Relaxed structures: amorphous Mo49Si29Al22

A learned potential made each cell by melting and quenching, and DFT then relaxed it at 0 K.

A cell of the glass, with its volume free (22 Al, 49 Mo and 29 Si atoms), relaxed in r2SCAN:
100
Lattice="11.433 0 0 0 11.433 0 0 0 11.433" pbc="T T T"
Mo 2.613 4.648 0.018
Al 7.225 2.023 0.213
Si 2.215 8.637 0.24
Si 6.442 6.295 0.255
Mo 4.863 2.952 0.384
Mo 2.588 1.245 0.469
Mo 7.206 10.655 0.9
Si 5.121 0.546 1.035
Al 10.086 5.782 0.961
Al 11.347 1.235 1.099
Mo 8.288 7.826 1.401
Si 5.809 8.39 1.438
Al 0.616 3.836 1.576
Mo 7.498 4.592 1.574
Mo 1.475 6.548 1.667
Mo 9.996 10.338 1.86
Si 3.077 3.347 2.028
Mo 1.097 9.809 2.001
Al 8.798 1.304 2.234
Mo 4.467 5.455 2.263
Si 9.707 3.713 2.486
Mo 3.549 8.061 2.531
Si 5.88 2.973 2.625
Al 10.614 7.818 2.618
Si 1.51 0.83 2.821
Mo 5.193 10.284 2.967
Mo 3.998 1.306 3.058
Si 7.827 9.692 3.116
Mo 8.796 5.912 3.477
Mo 0.017 5.406 3.625
Al 6.691 0.676 3.805
Si 6.353 5.03 3.783
Mo 6.402 7.585 3.834
Mo 10.903 1.985 3.946
Si 1.43 7.832 3.936
Si 2.736 10.472 3.95
Al 2.44 4.311 4.134
Mo 7.851 2.94 4.2
Al 11.41 10.184 4.274
Mo 9.094 0.035 4.678
Mo 4.953 3.179 4.986
Si 9.703 4.193 5.039
Mo 2.399 1.515 5.103
Mo 4.344 6.006 5.072
Mo 4.177 8.726 5.067
Al 8.66 7.654 5.35
Mo 6.957 9.742 5.425
Al 4.748 11.397 5.446
Mo 0.489 3.321 5.819
Mo 1.599 6.166 5.904
Mo 7.324 5.323 5.969
Al 11.342 0.556 6.196
Al 9.288 2.072 6.349
Mo 0.699 8.65 6.374
Si 9.612 9.701 6.355
Si 6.763 2.84 6.572
Al 3 3.787 6.647
Mo 2.437 10.654 6.603
Mo 10.477 5.785 6.653
Al 6.014 7.541 6.696
Al 7.085 0.317 7.039
Si 3.156 7.898 7.077
Al 5.197 4.667 7.415
Mo 4.591 1.614 7.543
Al 1.751 1.636 7.613
Si 8.546 6.83 7.776
Mo 4.935 9.966 7.787
Al 8.464 4.227 8.028
Si 1.03 4.562 7.988
Si 0.742 6.902 8.195
Mo 7.742 9.222 8.23
Si 0.575 10.548 8.239
Mo 10.79 2.809 8.427
Mo 3.07 5.882 8.627
Mo 10.401 8.612 8.579
Al 9.645 11.416 8.565
Si 4.589 7.921 9.048
Mo 6.531 6.196 9.059
Mo 6.186 2.899 9.225
Mo 2.133 8.759 9.206
Si 8.549 2.133 9.385
Mo 2.723 11.317 9.359
Mo 2.933 2.908 9.493
Mo 10.251 5.675 9.473
Mo 7.07 11.378 9.687
Si 0.738 1.433 10.047
Si 4.743 1.04 10.096
Si 4.743 4.753 10.081
Si 8.668 7.313 10.335
Si 0.458 3.979 10.454
Si 7.821 4.531 10.529
Si 1.231 6.371 10.482
Mo 6.505 8.731 10.475
Al 9.083 9.667 10.748
Mo 0.316 10.496 10.766
Mo 4.384 10.046 11.032
Al 9.371 0.616 11.205
Mo 4.114 6.972 11.27
Mo 9.746 3.274 11.425
Mo 11.063 8.02 11.372

A cell of the glass, with its volume free (22 Al, 49 Mo and 29 Si atoms), relaxed in r2SCAN:
100
Lattice="11.4075 0 0 0 11.4075 0 0 0 11.4075" pbc="T T T"
Si 8.592 6.485 0.032
Al 7.177 0.602 0.119
Mo 3.023 1.825 0.153
Mo 8.832 9.339 0.225
Al 1.809 4.718 0.442
Si 1.268 7.241 0.608
Si 0.84 0.693 0.739
Mo 10.716 5.456 0.848
Si 11.342 9.51 0.844
Mo 2.364 10.226 0.845
Si 4.707 11.378 0.971
Mo 6.542 7.64 1.087
Mo 9.804 0.523 1.319
Si 9.882 3.088 1.376
Si 5.707 5.138 1.355
Mo 3.757 6.568 1.464
Mo 5.596 2.254 1.754
Al 3.59 3.86 1.819
Mo 7.988 4.601 1.919
Mo 6.939 10.469 2.143
Mo 0.963 2.839 2.24
Si 7.904 1.709 2.444
Mo 8.848 7.281 2.526
Al 4.311 9.402 2.545
Al 2.743 0.774 2.569
Si 9.424 9.82 2.59
Si 11.31 6.945 2.805
Mo 1.758 8.614 2.948
Mo 0.334 11.054 3.094
Mo 1.792 5.281 3.193
Mo 5.852 7.64 3.589
Al 10.39 1.893 3.681
Mo 10.099 4.586 3.678
Mo 5.226 4.756 3.816
Al 3.288 2.865 4.034
Si 3.51 6.875 4.001
Mo 5.992 1.695 4.157
Si 7.685 3.636 4.282
Mo 8.61 0.138 4.415
Al 8.023 8.823 4.389
Mo 10.687 8.998 4.495
Al 6.004 10.383 4.588
Mo 7.518 6.18 4.711
Al 3.743 0.108 4.922
Mo 1.409 1.312 4.932
Si 0.776 3.631 4.862
Si 10.079 6.667 4.906
Al 1.305 7.363 5.335
Al 1.582 10.041 5.377
Mo 3.977 8.893 5.534
Si 10.806 0.042 5.692
Mo 3.146 4.781 5.815
Al 5.181 6.518 5.949
Mo 10.104 2.528 6.137
Si 7 1.521 6.328
Al 9.001 4.864 6.324
Si 9.09 9.823 6.283
Mo 4.313 2.402 6.388
Mo 0.103 5.28 6.532
Mo 6.469 4.028 6.593
Mo 6.705 8.883 6.752
Si 2.561 0.733 7.101
Mo 9.447 7.602 7.085
Mo 5.247 11.233 7.091
Si 7.241 6.464 7.339
Al 3.153 7.249 7.37
Mo 1.45 2.877 7.548
Mo 11.262 9.777 7.626
Mo 8.574 0.259 7.658
Al 2.769 9.837 7.8
Si 8.293 2.845 8.005
Si 2.064 5.21 7.976
Al 11.126 1.029 8.068
Al 0.528 7.295 8.103
Al 4.43 4.431 8.185
Si 10.531 3.604 8.344
Mo 4.974 8.567 8.644
Si 4.039 1.824 8.911
Si 9.1 9.511 8.909
Al 9.445 5.961 8.956
Si 6.788 10.558 8.982
Mo 6.903 4.84 9.216
Mo 6.499 1.827 9.336
Mo 7.402 7.756 9.523
Mo 1.852 0.568 9.556
Mo 0.38 5.137 9.738
Si 2.305 3.405 9.776
Mo 4.382 10.867 9.922
Mo 2.82 6.559 9.957
Mo 1.649 8.894 9.955
Al 9.144 1.327 10.079
Mo 10.968 10.9 10.163
Mo 10.606 7.89 10.327
Mo 8.965 3.929 10.382
Si 5.332 6.499 10.44
Mo 0.086 2.599 10.726
Mo 4.501 4.109 10.756
Si 6.293 9.63 11.138
Al 4.057 8.56 11.228
Si 6.806 3.36 11.358

A cell of the glass, with its volume free (22 Al, 49 Mo and 29 Si atoms), relaxed in r2SCAN:
100
Lattice="11.419 0 0 0 11.419 0 0 0 11.419" pbc="T T T"
Si 0.366 1.121 0.081
Si 3.551 7.87 0.167
Mo 5.174 0.543 0.496
Mo 8.884 5.857 0.476
Al 6.17 9.47 0.544
Si 7.643 0.538 0.725
Si 6.566 6.962 0.781
Al 1.793 4.166 0.949
Mo 8.093 3.068 1.064
Si 11.03 5.446 1.304
Mo 10.787 8.045 1.301
Si 3.188 1.631 1.541
Al 4.463 5.377 1.517
Mo 3.574 10.087 1.625
Mo 9.864 1.055 1.789
Si 9.31 10.069 1.765
Si 0.479 10.404 1.872
Al 5.596 2.887 2.172
Al 1.909 8.183 2.156
Mo 0.88 1.777 2.447
Mo 7.197 5.283 2.555
Mo 4.905 7.868 2.601
Mo 7.755 8.352 2.565
Al 6.163 10.79 2.788
Mo 9.843 3.902 2.882
Mo 3.078 3.643 3.142
Mo 0.849 6.079 3.186
Al 9.654 6.622 3.199
Si 3.2 6.286 3.492
Mo 3.99 0.583 3.671
Si 8.41 1.796 3.713
Si 0.644 3.809 4.007
Mo 5.241 4.937 4.111
Al 11.372 8.547 4.081
Mo 8.547 10.705 4.13
Si 3.601 9.299 4.174
Si 10.821 0.68 4.278
Mo 1.613 10.782 4.252
Si 6.575 7.144 4.524
Al 1.926 1.904 4.826
Si 4.71 2.574 4.889
Al 8.373 5.419 4.984
Mo 6.04 9.52 5.118
Mo 6.523 0.744 5.32
Al 7.179 3.232 5.269
Mo 8.813 8.241 5.306
Si 1.67 6.87 5.369
Mo 10.057 3.082 5.642
Mo 4.18 7.23 5.59
Mo 10.907 5.514 5.66
Al 3.188 4.591 5.76
Si 4.03 10.849 6
Si 9.2 0.847 6.094
Mo 10.524 10.119 6.076
Si 5.953 5.172 6.38
Mo 1.975 9.174 6.353
Mo 0.47 0.801 6.793
Mo 3.252 1.612 6.942
Al 7.835 10.289 6.931
Al 1.077 3.458 6.962
Si 9.215 6.714 7.161
Mo 6.804 7.299 7.189
Al 11.393 7.736 7.159
Si 5.549 2.37 7.371
Mo 8.373 4.479 7.404
Al 4.646 8.881 7.556
Mo 1.867 5.915 7.74
Mo 7.892 1.924 7.881
Si 4.356 6.257 7.981
Mo 5.596 11.333 7.988
Mo 2.752 10.685 8.31
Al 9.841 0.127 8.441
Mo 10.392 2.946 8.361
Mo 3.475 3.694 8.384
Mo 9.365 8.838 8.488
Si 0.35 10.036 8.588
Mo 6.037 4.518 8.738
Mo 10.669 5.638 8.904
Si 6.836 9.004 9.004
Al 2.519 8.053 9.083
Mo 1.22 1.597 9.219
Si 4.037 1.302 9.4
Al 8.007 6.503 9.443
Si 1.232 4.171 9.598
Mo 7.586 11.066 9.796
Si 8.613 4.069 10.008
Mo 5.481 7.342 9.974
Mo 4.426 9.854 10.141
Al 6.532 2.148 10.193
Si 10.805 7.925 10.227
Al 3.532 5.581 10.304
Al 9.311 1.547 10.501
Mo 10.394 10.43 10.917
Si 2.643 0.168 10.953
Mo 1.141 6.47 11.064
Mo 1.489 9.387 11.112
Mo 4.177 3.218 11.19
Mo 6.287 4.621 11.248
Mo 8.458 8.507 11.225
Mo 10.832 3.517 11.263

A cell of the glass, with its volume free (22 Al, 49 Mo and 29 Si atoms), relaxed in r2SCAN:
100
Lattice="11.4262 0 0 0 11.4262 0 0 0 11.4262" pbc="T T T"
Si 5.542 9.743 0.414
Mo 5.356 3.303 0.471
Mo 4.043 7.744 0.512
Mo 7.036 7.713 0.507
Mo 1.431 9.235 0.821
Mo 6.387 0.623 0.882
Al 8.015 2.515 1.029
Al 10.677 4.704 1.202
Mo 2.599 3.604 1.322
Mo 1.767 6.245 1.426
Si 9.26 7.051 1.392
Al 10.571 1.915 1.453
Mo 7.879 4.974 1.564
Si 10.67 10.691 1.647
Al 7.963 9.913 1.66
Mo 1.586 0.953 1.767
Mo 3.696 10.403 1.896
Al 4.206 1.594 2.03
Mo 5.086 5.741 2.366
Mo 11.139 8.142 2.666
Si 5.377 8.378 2.687
Mo 2.855 8.001 2.998
Al 8.539 0.712 3.098
Al 7.412 6.997 3.204
Si 1.1 10.157 3.174
Al 5.805 0.041 3.347
Mo 6.675 2.608 3.33
Al 9.297 3.314 3.403
Si 2.89 5.142 3.448
Mo 0.562 3.958 3.502
Mo 10.018 5.83 3.528
Al 2.58 2.468 3.839
Mo 0.069 1.246 3.858
Mo 9.922 10.093 3.957
Si 1.01 6.549 4.204
Mo 2.902 11.337 4.219
Si 4.822 3.894 4.396
Si 7.441 9.288 4.505
Mo 7.21 4.766 4.585
Mo 4.563 6.621 4.83
Mo 5.013 9.63 4.898
Mo 8.929 7.417 5.288
Mo 2.292 8.862 5.34
Mo 4.56 1.454 5.449
Mo 7.22 0.242 5.563
Si 0.431 10.661 5.561
Si 11.206 3.044 5.747
Si 8.067 2.557 5.766
Mo 2.685 4.191 5.771
Si 9.213 4.911 5.973
Al 11.221 8.097 6.041
Mo 10.032 0.909 6.192
Al 1.763 1.469 6.181
Si 9.084 9.933 6.199
Mo 0.117 5.356 6.273
Si 6.76 6.481 6.474
Al 2.44 6.705 6.726
Si 3.343 10.843 6.684
Mo 5.15 4.486 6.852
Si 4.432 8.53 7.047
Mo 7.078 8.903 7.228
Si 6.197 2.082 7.343
Al 3.612 2.561 7.742
Mo 1.469 9.294 7.685
Mo 9.218 6.768 7.763
Mo 5.526 11.074 7.767
Mo 7.741 4.025 7.881
Al 8.24 11.408 8.013
Al 11.417 0.035 8.159
Si 9.533 2.283 8.196
Mo 0.716 2.606 8.382
Mo 9.943 9.202 8.392
Si 10.487 4.624 8.504
Mo 2.316 4.86 8.548
Al 4.315 6.399 8.563
Al 0.32 6.935 8.558
Mo 2.497 0.508 8.816
Mo 6.8 6.274 9.019
Si 3.389 9.718 9.204
Mo 5.258 3.999 9.445
Mo 5.41 8.477 9.525
Si 8.108 8.222 9.656
Al 7.251 1.883 9.808
Si 0.519 9.321 9.944
Al 4.833 0.836 10.095
Mo 2.36 7.488 10.097
Mo 7.143 10.439 10.133
Al 3.038 2.799 10.26
Mo 9.342 6.037 10.391
Mo 0.795 4.897 10.516
Mo 9.83 3.123 10.554
Si 7.561 4.306 10.579
Mo 0.122 0.187 10.825
Si 3.391 5.265 10.981
Al 9 0.424 11.194
Si 0.82 2.516 11.194
Si 2.593 11.221 11.175
Si 5.731 5.797 11.293
Si 0.057 7.189 11.325
Mo 9.825 9.042 11.383

A cell of the glass, with its volume free (22 Al, 49 Mo and 29 Si atoms), relaxed in r2SCAN:
100
Lattice="11.4109 0 0 0 11.4109 0 0 0 11.4109" pbc="T T T"
Mo 3.62 9.657 0.167
Mo 3.411 0.863 0.434
Mo 0.665 8.453 0.635
Si 10.215 10.312 0.649
Al 10.109 6.031 0.688
Si 5.347 2.27 0.91
Mo 3.264 3.748 0.949
Mo 7.788 1.699 1.256
Si 5.401 5.739 1.347
Mo 6.408 8.428 1.292
Mo 3.422 7.219 1.419
Al 5.698 11.085 1.525
Mo 1.212 1.494 1.739
Al 1.117 6.094 1.81
Mo 9.342 8.284 1.78
Si 10.073 1.059 1.984
Mo 10.225 3.611 2.225
Mo 7.818 5.709 2.234
Mo 2.265 10.273 2.353
Si 1.308 3.762 2.498
Al 8.24 10.555 2.635
Si 4.486 9.064 2.673
Mo 5.696 3.741 2.797
Mo 11.228 10.575 2.91
Al 3.586 1.762 3.006
Si 0.15 8.122 3.085
Si 7.991 3.302 3.211
Mo 3.229 5.131 3.243
Si 9.973 6.213 3.368
Al 6.428 1.247 3.642
Mo 5.201 6.81 3.81
Al 7.685 7.852 3.767
Si 2.678 7.498 3.872
Si 0.046 2.187 3.955
Mo 9.064 1.289 4.186
Mo 6.168 9.999 4.295
Si 3.754 10.478 4.431
Mo 0.431 5.028 4.513
Si 7.016 5.287 4.492
Mo 1.783 0.569 4.744
Mo 9.728 9.155 4.869
Al 9.653 3.736 5.006
Si 4.823 4.215 4.984
Mo 1.389 9.274 4.953
Si 10.758 0.018 5.316
Al 2.358 3.232 5.251
Mo 4.509 1.312 5.532
Si 11.237 7.291 5.548
Mo 8.946 6.166 5.735
Mo 7.107 3.213 5.776
Al 3.035 5.777 5.892
Mo 4.046 8.231 5.987
Al 7.22 0.499 6.054
Mo 7.383 8.683 6.324
Mo 0.018 2.452 6.469
Mo 5.873 6.025 6.561
Si 2.797 10.553 6.73
Al 5.301 10.362 6.778
Mo 4.391 3.607 7.246
Al 11.064 5.331 7.166
Si 9.174 10.185 7.175
Al 1.579 7.734 7.311
Mo 0.348 10.48 7.268
Mo 2.351 1.666 7.408
Mo 9.334 1.258 7.484
Si 8.882 3.96 7.463
Mo 10.203 7.975 7.831
Si 7.869 6.629 7.937
Si 4.862 1.151 8.023
Al 1.862 4.221 8.112
Mo 5.742 8.077 8.209
Al 6.736 2.833 8.423
Mo 3.543 6.248 8.449
Mo 7.182 10.904 8.625
Si 0.23 0.935 8.822
Mo 3.536 9.113 8.784
Si 5.733 5.173 8.996
Mo 10.793 3.37 9.127
Mo 2.943 0.099 9.311
Al 0.836 9.098 9.417
Mo 9.326 5.506 9.583
Mo 0.49 6.247 9.645
Mo 9.957 10.551 9.626
Mo 4.147 3.118 9.71
Mo 7.853 8.349 9.784
Al 8.31 1.557 9.988
Si 5.736 9.639 10.311
Mo 5.791 0.859 10.356
Al 1.737 2.288 10.379
Si 10.192 7.981 10.43
Si 2.657 5.151 10.53
Si 2.543 7.564 10.491
Al 5.079 7.138 10.644
Mo 10.575 1.535 11.067
Mo 6.568 4.101 11.115
Si 7.597 6.448 11.324
Al 1.12 11.014 11.286
Si 9.06 3.684 11.383
Mo 0.356 4.226 11.387
Al 7.825 10.598 11.375

A cell of the glass, with its volume free (22 Al, 49 Mo and 29 Si atoms), relaxed in r2SCAN:
100
Lattice="11.3886 0 0 0 11.3886 0 0 0 11.3886" pbc="T T T"
Si 8.518 5.867 0.116
Mo 4.496 2.153 0.225
Al 3.945 4.697 0.334
Al 11.113 2.087 0.585
Si 9.952 10.091 0.666
Mo 6.419 4.782 0.816
Si 3.58 7.13 0.822
Si 2.687 10.318 0.947
Al 6.022 0.009 1.022
Si 6.268 7.304 1.004
Mo 1.367 8.112 1.011
Mo 8.65 0.907 1.173
Mo 8.835 3.606 1.429
Mo 7.693 9.304 1.4
Al 2.118 2.558 1.708
Mo 1.849 5.271 1.674
Mo 0.482 11.217 1.831
Al 10.595 6.006 1.907
Mo 4.612 9.192 1.968
Al 6.323 2.188 2.343
Mo 3.831 0.668 2.465
Mo 8.104 6.775 2.544
Mo 10.551 8.669 2.686
Mo 4.369 3.778 2.83
Si 0.089 3.884 2.758
Mo 4.963 6.389 2.911
Si 9.316 10.9 3.008
Si 1.167 7.152 3.226
Si 6.81 4.654 3.315
Mo 2.106 9.519 3.32
Mo 10.924 1.626 3.518
Si 8.507 1.844 3.555
Si 6.347 8.519 3.649
Mo 6.756 11.228 3.692
Mo 9.224 4.341 3.881
Si 1.842 0.585 4.017
Si 2.789 5.629 4.021
Mo 2.241 3.146 4.346
Si 4.673 1.852 4.501
Mo 8.692 8.999 4.476
Si 11.231 10.431 4.491
Al 9.971 6.704 4.599
Al 4.414 10.435 4.641
Mo 4.092 7.738 5.02
Mo 6.949 2.809 5.137
Al 4.934 4.951 5.186
Al 0.102 4.413 5.338
Mo 7.181 6.568 5.27
Mo 0.766 8.072 5.423
Mo 8.985 0.088 5.547
Al 9.692 2.592 5.805
Mo 2.085 10.102 5.931
Mo 0.524 1.084 6.144
Al 6.636 9.373 6.092
Si 6.469 0.529 6.367
Mo 2.352 5.743 6.52
Si 3.04 0.913 6.588
Mo 9.051 5.036 6.692
Mo 4.415 2.945 6.823
Si 1.792 3.16 6.825
Si 11.138 6.449 6.921
Mo 9.141 8.138 6.942
Si 6.573 4.405 7.144
Al 11.029 10.086 7.115
Mo 4.812 6.069 7.569
Al 3.167 8.33 7.578
Mo 7.792 2.281 7.661
Mo 4.669 10.693 7.731
Si 9.957 0.998 7.825
Si 7.445 6.537 8.002
Mo 8.157 10.632 8.19
Mo 5.772 8.38 8.396
Si 9.917 3.623 8.493
Si 3.148 4.298 8.486
Mo 0.662 4.777 8.53
Mo 1.966 10.917 8.535
Mo 0.73 7.905 8.66
Al 0.584 2.009 8.92
Al 3.467 1.779 9.007
Mo 6.159 1.063 9.163
Mo 9.758 6.344 9.171
Si 10.031 9.159 9.233
Mo 5.347 3.644 9.483
Al 2.907 6.506 9.472
Mo 7.801 4.372 9.596
Al 7.864 8.384 9.948
Mo 10.476 0.108 10.124
Al 5.625 6.328 10.121
Al 9.092 2.173 10.27
Mo 3.36 8.893 10.369
Al 4.241 11.214 10.379
Mo 1.922 3.625 10.608
Al 0.814 9.752 10.581
Si 7.851 10.966 10.588
Si 0.758 6.262 10.779
Si 5.755 9.16 10.903
Mo 1.898 0.912 10.958
Mo 10.563 4.452 10.996
Si 6.921 2.463 11.303
Mo 10.047 7.719 11.367
